Relaxed crystal structures

FeCo3B2 (Fmm2), relaxed in r2SCAN:
{"group": "Fmm2", "cell": {"a": 4.142, "b": 7.196, "c": 7.033}, "sites": [["Fe", "4a", 0, 0, 0.167], ["Co", "4a", 0, 0, 0.836], ["Co", "8c", 0, 0.3356, 0.0046], ["B", "8b", 0.25, 0.25, 0.2578]]}

Co3Ir2Pt (P3m1), relaxed in r2SCAN:
{"group": "P3m1", "cell": {"a": 2.669, "c": 12.69}, "sites": [["Co", "1a", 0, 0, 0], ["Co", "1b", "1/3", "2/3", 0.1475], ["Ir", "1a", 0, 0, 0.3152], ["Co", "1b", "1/3", "2/3", 0.4797], ["Ir", "1a", 0, 0, 0.6399], ["Pt", "1b", "1/3", "2/3", 0.8322]]}

WCo3Ni2 (P-62m), relaxed in r2SCAN:
{"group": "P-62m", "cell": {"a": 4.358, "c": 4.156}, "sites": [["W", "1a", 0, 0, 0], ["Ni", "2c", "1/3", "2/3", 0], ["Co", "3g", 0.3511, 0, 0.5]]}

ReCo3Ni2 (P-62m), relaxed in r2SCAN:
{"group": "P-62m", "cell": {"a": 4.343, "c": 4.142}, "sites": [["Re", "1a", 0, 0, 0], ["Ni", "2c", "1/3", "2/3", 0], ["Co", "3g", 0.3457, 0, 0.5]]}

Co3OsIr2 (Amm2), relaxed in r2SCAN:
{"group": "Amm2", "cell": {"a": 4.203, "b": 7.847, "c": 4.56}, "sites": [["Os", "2a", 0, 0, 0], ["Co", "4d", 0, 0.3372, -0.0128], ["Co", "2b", 0.5, 0, 0.3289], ["Ir", "4e", 0.5, 0.1678, 0.8264]]}

Co3OsIr2 (P-62m), relaxed in r2SCAN:
{"group": "P-62m", "cell": {"a": 4.618, "c": 4.12}, "sites": [["Os", "1a", 0, 0, 0], ["Ir", "2c", "1/3", "2/3", 0], ["Co", "3g", 0.328, 0, 0.5]]}

Co3Ni2Ir (Amm2), relaxed in r2SCAN:
{"group": "Amm2", "cell": {"a": 4.081, "b": 7.616, "c": 4.396}, "sites": [["Ir", "2a", 0, 0, 0], ["Co", "4d", 0, 0.3323, 0.0033], ["Co", "2b", 0.5, 0, 0.3456], ["Ni", "4e", 0.5, 0.1702, 0.8324]]}

Co3IrPd2 (Amm2), relaxed in r2SCAN:
{"group": "Amm2", "cell": {"a": 4.29, "b": 7.832, "c": 4.644}, "sites": [["Ir", "2a", 0, 0, 0], ["Co", "4d", 0, 0.3382, -0.0129], ["Co", "2b", 0.5, 0, 0.3127], ["Pd", "4e", 0.5, 0.1696, 0.805]]}

Co3RhIr2 (P-62m), relaxed in r2SCAN:
{"group": "P-62m", "cell": {"a": 4.601, "c": 4.18}, "sites": [["Rh", "1a", 0, 0, 0], ["Ir", "2c", "1/3", "2/3", 0], ["Co", "3g", 0.3335, 0, 0.5]]}

RhIr2 (Immm), no spin, relaxed in r2SCAN:
{"group": "Immm", "cell": {"a": 2.708, "b": 8.112, "c": 3.83}, "sites": [["Rh", "2a", 0, 0, 0], ["Ir", "4g", 0, 0.3319, 0]]}

Co3NiIr2 (Pm), relaxed in r2SCAN:
{"group": "Pm", "cell": {"a": 4.454, "b": 4.18, "c": 4.486, "beta": 119.63}, "sites": [["Ir", "1a", 0, 0, 0], ["Co", "1a", 0.3428, 0, 0.6645], ["Co", "1a", 0.6822, 0, 0.3431], ["Ir", "1b", 0.3535, 0.5, 0.0032], ["Co", "1b", 0.0125, 0.5, 0.3428], ["Ni", "1b", 0.6759, 0.5, 0.6655]]}

Co3NiIr2 (P-62m), relaxed in r2SCAN:
{"group": "P-62m", "cell": {"a": 4.483, "c": 4.176}, "sites": [["Ni", "1a", 0, 0, 0], ["Ir", "2c", "1/3", "2/3", 0], ["Co", "3g", 0.3222, 0, 0.5]]}

Co3NiIr2 (C2/m), relaxed in r2SCAN:
{"group": "C2/m", "cell": {"a": 4.465, "b": 7.757, "c": 4.457, "beta": 109.08}, "sites": [["Ni", "2a", 0, 0, 0], ["Ir", "4g", 0, 0.3323, 0], ["Co", "2d", 0, 0.5, 0.5], ["Co", "4h", 0, 0.1596, 0.5]]}
